Relaxed surfaces of ThCu4Li (F-43m)

Miller indices refer to the conventional cell with roughly a = 7.2 Å. A slab's termination, or an adsorbate's site, needn't be the most stable one. Unless it was free, the lattice is the bulk crystal's, which may come from another functional.

A (111) slab (16 Cu, 4 Li and 4 Th atoms), relaxed in r2SCAN with the first 10 atoms held:
24
Lattice="5.0923 0 0 -2.5462 4.4101 0 0 0 31.7655" pbc="T T F"
Th 0 2.94 12.521
Cu 1.246 0.719 14.092
Cu 3.847 0.719 14.092
Cu 2.546 2.972 14.092
Li 0 2.94 15.64
Cu 0 0 16.126
Th 2.546 1.47 16.679
Cu 0 1.502 18.25
Cu -1.246 3.659 18.25
Cu 1.246 3.659 18.25
Cu 0 2.94 8.023
Th 0 0 8.254
Cu 2.546 0.051 9.95
Cu 1.317 2.18 9.95
Cu 3.775 2.18 9.95
Li 0 0 11.409
Cu 2.546 1.47 12.004
Li 2.546 1.47 19.802
Cu 0 2.94 20.26
Th 0 0 20.829
Cu 2.546 0.01 22.413
Cu 1.282 2.2 22.413
Cu 3.81 2.2 22.413
Li 0 0 23.985

A (111) slab (32 Cu, 8 Li and 8 Th atoms), relaxed in r2SCAN with the first 22 atoms held:
48
Lattice="5.0923 0 0 0 8.8202 0 0 0 32.2515" pbc="T T F"
Cu 2.546 1.47 12.454
Cu 0 5.88 12.454
Th 0 2.94 13.007
Th 2.546 7.35 13.007
Cu 1.246 0.719 14.578
Cu 3.847 0.719 14.578
Cu 2.546 2.972 14.578
Cu 1.301 5.129 14.578
Cu 3.792 5.129 14.578
Cu 0 7.382 14.578
Li 0 2.94 16.126
Li 2.546 7.35 16.126
Cu 0 0 16.612
Cu 2.546 4.41 16.612
Th 2.546 1.47 17.165
Th 0 5.88 17.165
Cu 0 1.502 18.736
Cu 1.246 3.659 18.736
Cu 3.847 3.659 18.736
Cu 2.546 5.912 18.736
Cu 1.301 8.069 18.736
Cu 3.792 8.069 18.736
Li 2.546 1.464 7.651
Cu 0 2.812 8.431
Cu 2.546 7.453 8.489
Th 2.546 4.491 8.757
Th 0 8.717 8.814
Cu 1.319 2.197 10.403
Cu 3.773 2.197 10.403
Cu 0 4.436 10.385
Cu 1.244 6.565 10.44
Cu 3.848 6.565 10.44
Cu 2.546 0.052 10.467
Li 0 0.007 11.942
Li 2.546 4.399 11.904
Li 2.546 1.487 20.282
Li 0 5.861 20.284
Cu 0 2.95 20.737
Cu 2.546 7.338 20.739
Th 0 -0.001 21.28
Th 2.546 4.405 21.352
Cu 1.263 2.144 22.837
Cu 3.83 2.144 22.837
Cu 0 4.438 22.798
Cu 1.237 6.66 22.839
Cu 3.855 6.66 22.839
Cu 2.546 0.009 22.884
Li 0 0.004 24.49

A (100) slab (32 Cu, 8 Li and 8 Th atoms), relaxed in r2SCAN:
48
Lattice="7.2017 0 0 0 7.2017 0 0 0 30.0233" pbc="T T F"
Li 5.401 1.8 7.643
Cu 2.773 0.972 8.881
Cu 0.828 2.629 8.881
Cu 6.23 4.429 8.881
Cu 4.573 6.374 8.881
Th 3.515 3.687 9.538
Th 0.086 7.116 9.538
Cu 4.527 0.926 10.53
Cu 6.275 2.675 10.53
Cu 0.884 4.485 10.526
Cu 2.717 6.318 10.526
Li 1.8 1.8 11.382
Li 5.401 5.401 11.382
Cu 6.349 0.853 12.295
Cu 4.454 2.748 12.295
Cu 2.723 4.479 12.319
Cu 0.878 6.324 12.319
Th 3.618 0.017 13.218
Th 7.184 3.583 13.218
Cu 0.881 0.874 14.094
Cu 2.72 2.726 14.094
Cu 4.475 4.482 14.094
Cu 6.327 6.32 14.094
Li 5.401 1.8 15.036
Li 1.8 5.401 14.988
Cu 2.726 0.881 15.93
Cu 0.874 2.72 15.93
Cu 6.32 4.475 15.93
Cu 4.482 6.327 15.93
Th 3.583 3.618 16.805
Th 0.017 7.184 16.805
Cu 4.479 0.878 17.705
Cu 6.324 2.723 17.705
Cu 0.853 4.454 17.728
Cu 2.748 6.349 17.728
Li 1.8 1.8 18.642
Li 5.401 5.401 18.642
Cu 6.318 0.884 19.497
Cu 4.485 2.717 19.497
Cu 2.675 4.527 19.494
Cu 0.926 6.275 19.494
Th 3.687 0.086 20.486
Th 7.116 3.515 20.486
Cu 0.972 0.828 21.142
Cu 2.629 2.773 21.142
Cu 4.429 4.573 21.142
Cu 6.374 6.23 21.142
Li 1.8 5.401 22.38

A (311) slab (40 Cu, 10 Li and 10 Th atoms), relaxed in r2SCAN with the first 18 atoms held:
60
Lattice="8.8202 0 0 2.9401 9.7511 0 0 0 26.4769" pbc="T T F"
Li 5.88 0.886 11.344
Li 7.35 5.762 11.344
Cu 1.502 2.207 12.153
Cu 2.972 7.082 12.153
Th 5.88 3.546 12.973
Th 7.35 8.421 12.973
Cu 3.659 1.556 13.215
Cu 5.129 6.432 13.215
Cu 8.069 1.527 13.262
Cu 8.82 4.018 13.262
Cu 9.539 6.403 13.262
Cu 10.29 8.893 13.262
Li 2.94 4.432 13.516
Li 4.41 9.308 13.516
Cu 5.912 0.877 14.324
Cu 7.382 5.752 14.324
Th 1.47 2.216 15.144
Th 2.94 7.092 15.144
Cu 10.231 4.885 8.05
Th 4.371 1.341 8.642
Li 1.099 2.234 8.587
Th 5.887 6.206 8.639
Li 2.644 7.263 8.58
Cu 3.637 4.237 8.894
Cu 8.028 4.213 9.02
Cu 8.785 6.674 9.015
Cu 5.177 9.068 8.995
Cu 7.194 1.794 9.12
Cu 9.43 9.152 9.113
Cu 5.832 3.603 9.95
Cu 7.335 8.382 9.997
Th 2.977 9.741 10.748
Th 1.505 4.862 10.77
Cu 2.975 0.496 11.082
Cu 3.689 2.832 11.079
Cu 8.077 2.892 11.083
Cu 4.439 5.363 11.082
Cu 5.136 7.692 11.086
Cu 9.559 7.748 11.09
Cu 3.671 0.221 15.402
Cu 8.009 0.243 15.366
Cu 4.413 2.655 15.444
Cu 5.148 5.098 15.443
Cu 9.495 5.117 15.368
Cu 5.878 7.537 15.403
Li 7.305 3.114 15.69
Li 8.813 7.987 15.669
Cu 4.421 9.312 16.538
Cu 3.009 4.4 16.585
Th 5.835 0.813 17.37
Th 7.366 5.851 17.355
Cu 10.327 6.232 17.436
Cu 11.01 8.601 17.433
Cu 6.562 8.66 17.418
Cu 8.814 1.308 17.487
Cu 5.217 3.749 17.458
Cu 9.583 3.78 17.489
Li 2.637 1.795 18.143
Li 4.156 6.789 18.137
Cu 7.399 3.096 18.262

A (331) slab (28 Cu, 7 Li and 7 Th atoms), relaxed in r2SCAN with the first 16 atoms held:
42
Lattice="5.0923 0 0 2.5462 11.0985 0 0 0 27.001" pbc="T T F"
Cu 2.546 0.013 11.703
Cu 3.847 5.53 11.738
Cu 6.338 5.53 11.738
Li 2.546 2.921 12.353
Cu 2.546 7.619 12.582
Th 5.092 1.168 12.767
Cu 5.092 4.102 13.355
Cu 3.792 9.619 13.391
Cu 6.393 9.619 13.391
Li 5.092 7.01 14.006
Cu 2.546 0.609 14.235
Th 2.546 5.257 14.419
Cu 1.301 2.61 15.043
Cu 3.792 2.61 15.043
Cu 2.546 8.19 15.007
Li 0 0 15.658
Th 5.092 0.145 7.956
Cu 5.092 2.979 8.596
Li 5.092 6.06 8.631
Cu 3.781 8.615 8.631
Cu 6.404 8.615 8.631
Cu 5.092 10.616 9.281
Th 2.546 4.054 9.407
Cu 2.546 6.936 9.976
Cu 1.308 1.456 10.13
Cu 3.785 1.456 10.13
Li 2.546 9.953 10.718
Cu 5.092 3.554 10.971
Th 5.092 8.147 11.111
Cu 5.092 4.714 15.834
Th 5.092 9.35 16.014
Cu 2.546 1.197 16.601
Cu 3.823 6.756 16.721
Cu 6.362 6.756 16.721
Cu 2.546 8.756 17.514
Th 5.092 2.384 17.743
Li 2.546 4.553 17.991
Cu 5.092 5.281 18.126
Cu 3.814 10.739 18.221
Cu 6.371 10.739 18.221
Cu 2.546 1.67 18.964
Li 5.092 8.06 19.028

A (211) slab (28 Cu, 7 Li and 7 Th atoms), relaxed in r2SCAN with the first 18 atoms held:
42
Lattice="5.0923 0 0 0 12.4736 0 0 0 25.2229" pbc="T T F"
Cu 2.546 0.553 10.782
Li 2.546 5.197 10.782
Cu 0 6.745 10.75
Th 2.546 8.316 10.782
Cu 1.246 10.903 11.533
Cu 3.847 10.903 11.533
Cu 2.546 2.587 12.22
Li 0 1.039 12.252
Th 0 4.158 12.252
Cu 0 8.869 12.252
Cu 1.301 6.745 13.003
Cu 3.792 6.745 13.003
Th 2.546 0 13.722
Cu 2.546 4.711 13.722
Li 2.546 9.355 13.722
Cu 0 10.903 13.69
Cu 1.246 2.587 14.473
Cu 3.847 2.587 14.473
Li 2.546 1.021 7.659
Th 2.546 4.186 7.865
Cu 0 2.563 7.963
Cu 2.546 8.789 8.082
Cu 1.276 6.707 8.655
Cu 3.817 6.707 8.655
Li 0 9.16 8.813
Th 0 0.002 9.339
Cu 0 4.708 9.277
Cu 2.546 10.941 9.301
Cu 1.322 2.601 10.058
Cu 3.77 2.601 10.058
Cu 2.546 6.68 15.123
Th 0 8.312 15.142
Li 0 5.178 15.219
Cu 0 0.509 15.293
Cu 1.302 10.906 15.871
Cu 3.79 10.906 15.871
Cu 0 2.631 16.518
Cu 2.546 8.838 16.529
Th 2.546 4.137 16.684
Li 2.546 0.733 16.899
Cu 1.238 6.755 17.22
Cu 3.854 6.755 17.22

A (111) slab (8 Cu, 2 Li and 2 Th atoms), relaxed in RPBE with the first 7 atoms held:
12
Lattice="5.1937 0 0 -2.5968 4.4979 0 0 0 23.6017" pbc="T T F"
Cu 0 2.999 6.707
Th 0 0 7.092
Cu 2.597 0.036 8.735
Cu 1.33 2.231 8.735
Cu 3.864 2.231 8.735
Li 0 0 10.301
Cu 2.597 1.499 10.801
Th 0 2.999 11.353
Cu 1.287 0.743 12.987
Cu 3.907 0.743 12.987
Cu 2.597 3.012 12.987
Li 0 2.999 14.502

A (111) slab with C added as an adsorbate (1 C, 8 Cu, 2 Li and 2 Th atoms), relaxed in RPBE with the first 7 atoms held:
13
Lattice="5.1937 0 0 -2.5968 4.4979 0 0 0 23.6017" pbc="T T F"
Cu 0 2.999 6.707
Th 0 0 7.092
Cu 2.597 0.036 8.735
Cu 1.33 2.231 8.735
Cu 3.864 2.231 8.735
Li 0 0 10.301
Cu 2.597 1.499 10.801
Th 0 2.982 11.301
Cu 1.358 0.742 12.933
Cu 3.835 0.742 12.933
Cu 2.597 2.973 13.042
C 0 0.071 14.039
Li 0 2.317 14.627

A (111) slab with C added as an adsorbate (1 C, 8 Cu, 2 Li and 2 Th atoms), relaxed in RPBE with the first 7 atoms held:
13
Lattice="5.1937 0 0 -2.5968 4.4979 0 0 0 23.6017" pbc="T T F"
Li 0 2.999 6.593
Cu 1.287 0.743 8.111
Cu 3.907 0.743 8.111
Cu 2.597 3.012 8.111
Th 0 2.999 9.74
Cu 2.597 1.499 10.301
Li 0 0 10.801
Cu 1.332 2.252 12.226
Cu 3.915 2.199 12.33
Cu 2.617 0.03 12.57
C 1.744 1.38 14.022
Th 2.715 4.182 14.242
Cu 0.135 2.652 14.381

A (111) slab with C added as an adsorbate (1 C, 8 Cu, 2 Li and 2 Th atoms), relaxed in RPBE with the first 7 atoms held:
13
Lattice="5.1937 0 0 -2.5968 4.4979 0 0 0 23.6017" pbc="T T F"
Li 0 2.999 6.593
Cu 1.287 0.743 8.111
Cu 3.907 0.743 8.111
Cu 2.597 3.012 8.111
Th 0 2.999 9.74
Cu 2.597 1.499 10.301
Li 0 0 10.801
Cu 1.32 2.283 12.191
Cu 2.699 0.029 12.425
Cu 3.901 2.221 12.625
C 2.194 1.651 13.954
Th -2.184 4.494 14.227
Cu 0.476 2.919 14.415

A (111) slab (8 Cu, 2 Li and 2 Th atoms), relaxed in RPBE with the first 7 atoms held:
12
Lattice="5.1937 0 0 -2.5968 4.4979 0 0 0 23.6017" pbc="T T F"
Li 0 2.999 6.593
Cu 1.287 0.743 8.111
Cu 3.907 0.743 8.111
Cu 2.597 3.012 8.111
Th 0 2.999 9.74
Cu 2.597 1.499 10.301
Li 0 0 10.801
Cu 2.603 0.026 12.369
Cu 1.332 2.22 12.365
Cu 3.871 2.219 12.366
Th 2.605 4.48 14.008
Cu 0.009 2.98 14.391

A (100) slab with C added as an adsorbate (1 C, 16 Cu, 4 Li and 4 Th atoms), relaxed in RPBE with the first 13 atoms held:
25
Lattice="7.345 0 0 0 7.345 0 0 0 22.965" pbc="T T F"
Li 5.509 1.836 6.571
Cu 2.827 1.006 7.613
Cu 0.846 2.667 7.613
Cu 6.339 4.518 7.613
Cu 4.678 6.499 7.613
Th 3.55 3.795 8.349
Th 0.122 7.223 8.349
Cu 4.612 0.939 9.323
Cu 6.406 2.733 9.323
Cu 0.864 4.536 9.368
Cu 2.809 6.481 9.368
Li 1.836 1.836 10.232
Li 5.509 5.509 10.232
Cu 6.602 0.743 10.949
Cu 4.421 2.924 10.908
Cu 0.99 6.355 11.138
Cu 2.692 4.653 11.188
Th 4.037 0.414 12.372
Th 6.931 3.308 12.372
Cu 1.06 0.795 12.814
Cu 6.55 6.285 12.814
C 4.765 2.58 12.999
Cu 2.651 2.885 12.993
Cu 4.46 4.693 12.993
Li 1.82 5.524 13.793

A (100) slab with C added as an adsorbate (1 C, 16 Cu, 4 Li and 4 Th atoms), relaxed in RPBE with the first 13 atoms held:
25
Lattice="7.345 0 0 0 7.345 0 0 0 22.965" pbc="T T F"
Li 5.509 1.836 6.571
Cu 2.827 1.006 7.613
Cu 0.846 2.667 7.613
Cu 6.339 4.518 7.613
Cu 4.678 6.499 7.613
Th 3.55 3.795 8.349
Th 0.122 7.223 8.349
Cu 4.612 0.939 9.323
Cu 6.406 2.733 9.323
Cu 0.864 4.536 9.368
Cu 2.809 6.481 9.368
Li 1.836 1.836 10.232
Li 5.509 5.509 10.232
Cu 6.423 0.922 11.079
Cu 4.601 2.744 11.108
Cu 2.815 4.53 11.109
Cu 0.872 6.473 11.091
Th 0.156 3.817 12.279
Th 3.528 7.189 12.279
Cu 0.835 1.015 12.838
C 1.872 5.473 12.837
Cu 6.33 6.51 12.838
Cu 2.827 2.657 12.87
Cu 4.688 4.518 12.87
Li 1.055 6.29 14.516

A (100) slab (16 Cu, 4 Li and 4 Th atoms), relaxed in RPBE with the first 13 atoms held:
24
Lattice="7.345 0 0 0 7.345 0 0 0 22.965" pbc="T T F"
Li 5.509 1.836 6.571
Cu 2.827 1.006 7.613
Cu 0.846 2.667 7.613
Cu 6.339 4.518 7.613
Cu 4.678 6.499 7.613
Th 3.55 3.795 8.349
Th 0.122 7.223 8.349
Cu 4.612 0.939 9.323
Cu 6.406 2.733 9.323
Cu 0.864 4.536 9.368
Cu 2.809 6.481 9.368
Li 1.836 1.836 10.232
Li 5.509 5.509 10.232
Cu 6.485 0.86 11.093
Cu 4.532 2.813 11.093
Cu 2.727 4.618 11.152
Cu 0.945 6.4 11.153
Th 3.796 0.123 12.112
Th 7.222 3.549 12.112
Cu 1 0.852 12.847
Cu 2.671 2.821 12.845
Cu 4.524 4.674 12.845
Cu 6.492 6.345 12.848
Li 1.833 5.512 13.885
